Relaxed surfaces of Mn4SiGe3 (R3)

Miller indices refer to the conventional cell with roughly a = 6.7 Å, c = 8.2 Å. A slab's termination, or an adsorbate's site, needn't be the most stable one. Unless it was free, the lattice is the bulk crystal's, which may come from another functional.

A (11-20) slab (9 Ge, 12 Mn and 3 Si atoms, net moment 28.5 μB), relaxed in RPBE with the first 12 atoms held:
24
Lattice="4.7528 0 0 -0.0746 6.6947 0 0 0 23.9767" pbc="T T F"
Ge 0.641 3.644 5.767
Ge 1.636 6.134 6.372
Mn 3.018 4.029 6.57
Mn 4.046 6.663 7.236
Mn 1.664 1.74 7.403
Si 3.97 2.268 8.068
Mn 0.605 4.256 8.244
Ge 3.068 5.013 8.839
Ge 0.735 0 9.264
Mn 3.049 0.766 9.887
Ge 1.599 2.717 9.882
Mn 4.068 3.375 10.638
Mn 1.681 5.07 10.9
Mn 0.655 0.855 11.6
Si 3.96 5.646 11.57
Ge 3.109 1.63 12.208
Ge 0.721 3.34 12.605
Mn 3.047 4.083 13.18
Ge 1.553 6.08 13.498
Mn 3.979 6.578 14.069
Mn 1.736 1.787 14.268
Si 4.086 2.158 14.896
Mn 0.565 4.221 14.925
Ge 2.951 4.323 15.743

A (11-20) slab (9 Ge, 12 Mn and 3 Si atoms, net moment 28.6 μB), relaxed in RPBE with the first 12 atoms held:
24
Lattice="4.7528 0 0 -0.0746 6.6947 0 0 0 23.9767" pbc="T T F"
Ge 2.944 4.355 5.727
Mn 0.554 4.242 6.541
Si 4.069 2.174 6.564
Mn 1.722 1.787 7.204
Mn 3.964 6.6 7.417
Ge 1.536 6.092 8.01
Mn 3.026 4.097 8.285
Ge 0.698 3.348 8.839
Ge 3.105 1.665 9.264
Mn 0.617 0.882 9.899
Si 3.941 5.64 9.899
Mn 1.679 5.045 10.643
Mn 4.073 3.368 10.886
Mn 3.09 0.788 11.602
Ge 1.613 2.711 11.598
Ge 0.769 0.012 12.219
Ge 3.08 5.041 12.629
Mn 0.624 4.269 13.232
Si 3.992 2.279 13.422
Mn 1.685 1.754 14.086
Mn 4.067 6.672 14.242
Mn 3.037 4.046 14.902
Ge 1.655 6.148 15.112
Ge 0.659 3.666 15.712

A (11-20) slab with C added as an adsorbate (1 C, 18 Ge, 24 Mn and 6 Si atoms, net moment 55.1 μB), relaxed in RPBE with the first 24 atoms held:
49
Lattice="4.6782 6.6947 0 -4.8275 6.6947 0 0 0 23.9767" pbc="T T F"
Ge -1.809 4.355 5.727
Ge 2.944 4.355 5.727
Mn 0.554 4.242 6.541
Mn 0.48 10.937 6.541
Si -0.683 2.174 6.564
Si -0.758 8.869 6.564
Mn -3.105 8.482 7.204
Mn 1.647 8.482 7.204
Mn -0.789 6.6 7.417
Mn 3.964 6.6 7.417
Ge -3.217 6.092 8.01
Ge 1.536 6.092 8.01
Mn -1.727 4.097 8.285
Mn -1.802 10.792 8.285
Ge 0.698 3.348 8.839
Ge 0.623 10.042 8.839
Ge -1.722 8.36 9.264
Ge 3.03 8.36 9.264
Mn 0.617 0.882 9.899
Si -0.812 5.64 9.899
Si 3.941 5.64 9.899
Mn 0.542 7.577 9.899
Mn -3.074 5.045 10.643
Mn 1.679 5.045 10.643
Mn -0.654 3.376 10.878
Mn -0.753 10.064 10.891
Ge 1.614 2.73 11.616
Mn -1.739 7.484 11.618
Mn 3.023 7.486 11.612
Ge 1.549 9.411 11.59
Ge -4.067 6.686 12.204
Ge 0.712 6.715 12.22
Ge -1.676 5.027 12.591
Ge 3.06 5.037 12.655
Mn 0.536 10.948 13.24
Mn 0.612 4.282 13.331
Si -0.74 2.301 13.445
Si -0.803 8.947 13.409
Mn -3.093 8.384 14.008
Mn 1.64 8.487 14.095
Mn -0.658 6.611 14.207
Mn 4.079 6.684 14.228
Mn -1.6 4.146 14.883
Mn -1.739 10.675 14.959
C 0.128 5.049 15.112
Ge -3.093 6.131 15.061
Ge 1.732 6.251 15.281
Ge 0.712 10.369 15.738
Ge 0.648 3.147 15.81

A (11-20) slab (18 Ge, 24 Mn and 6 Si atoms, net moment 57.3 μB), relaxed in RPBE with the first 24 atoms held:
48
Lattice="4.6782 6.6947 0 -4.8275 6.6947 0 0 0 23.9767" pbc="T T F"
Ge -1.809 4.355 5.727
Ge 2.944 4.355 5.727
Mn 0.554 4.242 6.541
Mn 0.48 10.937 6.541
Si -0.683 2.174 6.564
Si -0.758 8.869 6.564
Mn -3.105 8.482 7.204
Mn 1.647 8.482 7.204
Mn -0.789 6.6 7.417
Mn 3.964 6.6 7.417
Ge -3.217 6.092 8.01
Ge 1.536 6.092 8.01
Mn -1.727 4.097 8.285
Mn -1.802 10.792 8.285
Ge 0.698 3.348 8.839
Ge 0.623 10.042 8.839
Ge -1.722 8.36 9.264
Ge 3.03 8.36 9.264
Mn 0.617 0.882 9.899
Si -0.812 5.64 9.899
Si 3.941 5.64 9.899
Mn 0.542 7.577 9.899
Mn -3.074 5.045 10.643
Mn 1.679 5.045 10.643
Mn -0.68 3.367 10.886
Mn -0.754 10.064 10.885
Ge 1.615 2.713 11.599
Mn -1.738 7.483 11.6
Mn 3.016 7.484 11.602
Ge 1.538 9.407 11.599
Ge -4.058 6.706 12.22
Ge 0.693 6.707 12.218
Ge -1.672 5.042 12.628
Ge 3.083 5.042 12.626
Mn 0.625 4.27 13.23
Mn 0.55 10.964 13.234
Si -0.759 2.275 13.42
Si -0.835 8.971 13.418
Mn -3.143 8.445 14.084
Mn 1.609 8.444 14.086
Mn -0.684 6.67 14.242
Mn 4.069 6.667 14.245
Mn -1.711 4.042 14.9
Mn -1.787 10.737 14.9
Ge -3.094 6.147 15.115
Ge 1.653 6.139 15.112
Ge 0.664 3.657 15.711
Ge 0.588 10.359 15.713

A (11-20) slab with O added as an adsorbate (18 Ge, 24 Mn, 1 O and 6 Si atoms, net moment 57.4 μB), relaxed in RPBE with the first 24 atoms held:
49
Lattice="4.6782 6.6947 0 -4.8275 6.6947 0 0 0 23.9767" pbc="T T F"
Ge 0.641 3.644 5.767
Ge 0.567 10.339 5.767
Ge -3.117 6.134 6.372
Ge 1.636 6.134 6.372
Mn -1.735 4.029 6.57
Mn -1.809 10.723 6.57
Mn -0.707 6.663 7.236
Mn 4.046 6.663 7.236
Mn -3.163 8.435 7.403
Mn 1.589 8.435 7.403
Si -0.783 2.268 8.068
Si -0.858 8.962 8.068
Mn 0.605 4.256 8.244
Mn 0.53 10.95 8.244
Ge -1.685 5.013 8.839
Ge 3.068 5.013 8.839
Ge -4.093 6.695 9.264
Ge 0.66 6.695 9.264
Ge 1.599 2.717 9.882
Mn -1.778 7.461 9.887
Mn 2.975 7.461 9.887
Ge 1.525 9.412 9.882
Mn -0.685 3.375 10.638
Mn -0.759 10.07 10.638
Mn -3.069 5.066 10.87
Mn 1.673 5.061 10.91
Si -0.796 5.649 11.585
Mn 0.58 7.55 11.598
Mn -4.192 7.551 11.57
Si -0.878 12.331 11.571
Ge -1.715 8.331 12.218
Ge 3.041 8.335 12.209
Ge 0.714 3.333 12.636
Ge 0.666 10.035 12.583
Mn -1.71 4.095 13.199
Mn -1.774 10.755 13.218
Ge -3.223 6.054 13.328
Ge 1.549 6.087 13.504
Mn 3.984 6.601 14.022
Mn -0.785 6.606 14.132
Mn -3.147 8.392 14.296
Mn 1.67 8.501 14.258
Si -0.669 2.138 14.91
Mn 0.541 11.009 14.892
Mn 0.621 4.221 14.986
Si -0.643 9.024 14.958
O -1.688 7.879 15.6
Ge 3.063 4.749 15.706
Ge -1.804 4.219 15.772

A (11-20) slab (18 Ge, 24 Mn and 6 Si atoms, net moment 57.2 μB), relaxed in RPBE with the first 24 atoms held:
48
Lattice="4.6782 6.6947 0 -4.8275 6.6947 0 0 0 23.9767" pbc="T T F"
Ge 0.641 3.644 5.767
Ge 0.567 10.339 5.767
Ge -3.117 6.134 6.372
Ge 1.636 6.134 6.372
Mn -1.735 4.029 6.57
Mn -1.809 10.723 6.57
Mn -0.707 6.663 7.236
Mn 4.046 6.663 7.236
Mn -3.163 8.435 7.403
Mn 1.589 8.435 7.403
Si -0.783 2.268 8.068
Si -0.858 8.962 8.068
Mn 0.605 4.256 8.244
Mn 0.53 10.95 8.244
Ge -1.685 5.013 8.839
Ge 3.068 5.013 8.839
Ge -4.093 6.695 9.264
Ge 0.66 6.695 9.264
Ge 1.599 2.717 9.882
Mn -1.778 7.461 9.887
Mn 2.975 7.461 9.887
Ge 1.525 9.412 9.882
Mn -0.685 3.375 10.638
Mn -0.759 10.07 10.638
Mn -3.072 5.069 10.902
Mn 1.68 5.07 10.902
Si -0.794 5.647 11.571
Mn -4.17 7.548 11.602
Mn 0.583 7.549 11.6
Si -0.868 12.341 11.571
Ge -1.714 8.325 12.207
Ge 3.037 8.325 12.208
Ge 0.725 3.335 12.605
Ge 0.651 10.029 12.605
Mn -1.701 4.082 13.183
Mn -1.775 10.775 13.182
Ge -3.196 6.076 13.498
Ge 1.557 6.077 13.497
Mn -0.77 6.579 14.07
Mn 3.982 6.574 14.07
Mn -3.089 8.477 14.266
Mn 1.662 8.479 14.272
Si -0.663 2.157 14.895
Mn 0.574 4.219 14.928
Si -0.742 8.856 14.895
Mn 0.501 10.912 14.923
Ge -1.794 4.318 15.745
Ge 2.964 4.332 15.743
